Relaxed crystal structures

Al2SnO4 (Ama2), relaxed in r2SCAN+rVV10:
{"group": "Ama2", "cell": {"a": 8.278, "b": 9.34, "c": 5.008}, "sites": [["Al", "8c", 0.0532, 0.1708, 0], ["Sn", "4b", 0.25, 0.0468, 0.4778], ["O", "4a", 0, 0, 0.1015], ["O", "4b", 0.25, 0.1841, 0.1414], ["O", "8c", 0.0666, 0.1955, 0.6515]]}

Al11O15N (Cm), relaxed in r2SCAN+rVV10:
{"group": "Cm", "cell": {"a": 9.774, "b": 5.607, "c": 9.58, "beta": 110.03}, "sites": [["Al", "2a", 0.0033, 0, 0.0099], ["Al", "2a", 0.1139, 0, 0.3659], ["Al", "2a", 0.3062, 0, 0.9446], ["Al", "2a", 0.4981, 0, 0.5091], ["Al", "2a", 0.6182, 0, 0.8733], ["Al", "2a", 0.0505, 0, 0.6794], ["Al", "4b", 0.8055, 0.2441, 0.6781], ["Al", "2a", 0.5648, 0, 0.2018], ["Al", "4b", 0.3038, 0.2492, 0.197], ["O", "2a", 0.1839, 0, 0.5714], ["O", "2a", 0.4338, 0, 0.3105], ["O", "2a", 0.6842, 0, 0.073], ["O", "2a", 0.9285, 0, 0.8035], ["O", "2a", 0.4184, 0, 0.8112], ["O", "4b", 0.1881, 0.2342, 0.8085], ["O", "2a", 0.9229, 0, 0.2943], ["O", "4b", 0.6784, 0.2443, 0.3044], ["O", "2a", 0.689, 0, 0.5808], ["O", "4b", 0.4382, 0.2503, 0.5822], ["N", "2a", 0.1986, 0, 0.0696], ["O", "4b", 0.9315, 0.2678, 0.0666]]}
